Relaxed crystal structures

CaLa2TiO6 (P21/c), relaxed in r2SCAN:
{"group": "P2_1/n", "cell": {"a": 5.677, "b": 5.876, "c": 8.141, "beta": 89.77}, "sites": [["La", "4e", 0.9865, 0.0514, 0.2519], ["Ca", "2b", 0.5, 0, 0], ["Ti", "2c", 0, 0.5, 0], ["O", "4e", 0.1067, 0.4579, 0.2293], ["O", "4e", 0.7196, 0.3183, 0.0516], ["O", "4e", 0.1782, 0.2202, 0.938]]}

SrY2TiO6 (P21), relaxed in r2SCAN:
{"group": "P2_1", "cell": {"a": 5.551, "b": 5.784, "c": 8.107, "beta": 89.63}, "sites": [["Sr", "2a", 0.7391, 0.04, 0.0009], ["Y", "2a", 0.7622, 0.9316, 0.4991], ["Y", "2a", 0.2493, 0.991, 0.7489], ["Ti", "2a", 0.7387, 0.4967, 0.7441], ["O", "2a", 0.823, 0.471, 0.9764], ["O", "2a", 0.6257, 0.5495, 0.5087], ["O", "2a", 0.4502, 0.3243, 0.7756], ["O", "2a", 0.0348, 0.6814, 0.6767], ["O", "2a", 0.9313, 0.2132, 0.6762], ["O", "2a", 0.5837, 0.7939, 0.7834]]}

BaY2TiO6 (P21), relaxed in r2SCAN:
{"group": "P2_1", "cell": {"a": 7.455, "b": 5.661, "c": 7.408, "beta": 97.99}, "sites": [["Ba", "2a", 0.2679, 0, 0.0974], ["Y", "2a", 0.8954, 1.0094, 0.647], ["Y", "2a", 0.4227, 0.0225, 0.6029], ["Ti", "2a", 0.1999, 0.5021, 0.8224], ["O", "2a", 0.3374, 0.2699, 0.3787], ["O", "2a", 0.6698, 0.2484, 0.6079], ["O", "2a", 0.3958, 0.3123, 0.8485], ["O", "2a", 0.048, 0.3656, 0.6358], ["O", "2a", 0.1106, 0.4987, 1.0396], ["O", "2a", 0.2133, 0.8153, 0.7561]]}

SrY2TiO6 (P21), relaxed in r2SCANh:
{"group": "P2_1", "cell": {"a": 5.541, "b": 5.771, "c": 8.09, "beta": 89.63}, "sites": [["Sr", "2a", 0.7385, 0.04, 0.0009], ["Y", "2a", 0.7618, 0.9321, 0.4992], ["Y", "2a", 0.249, 0.9914, 0.7492], ["Ti", "2a", 0.7389, 0.497, 0.744], ["O", "2a", 0.8228, 0.4712, 0.976], ["O", "2a", 0.6264, 0.5495, 0.5088], ["O", "2a", 0.4507, 0.3244, 0.7754], ["O", "2a", 0.0343, 0.6815, 0.677], ["O", "2a", 0.9313, 0.2137, 0.6762], ["O", "2a", 0.5833, 0.7935, 0.7831]]}
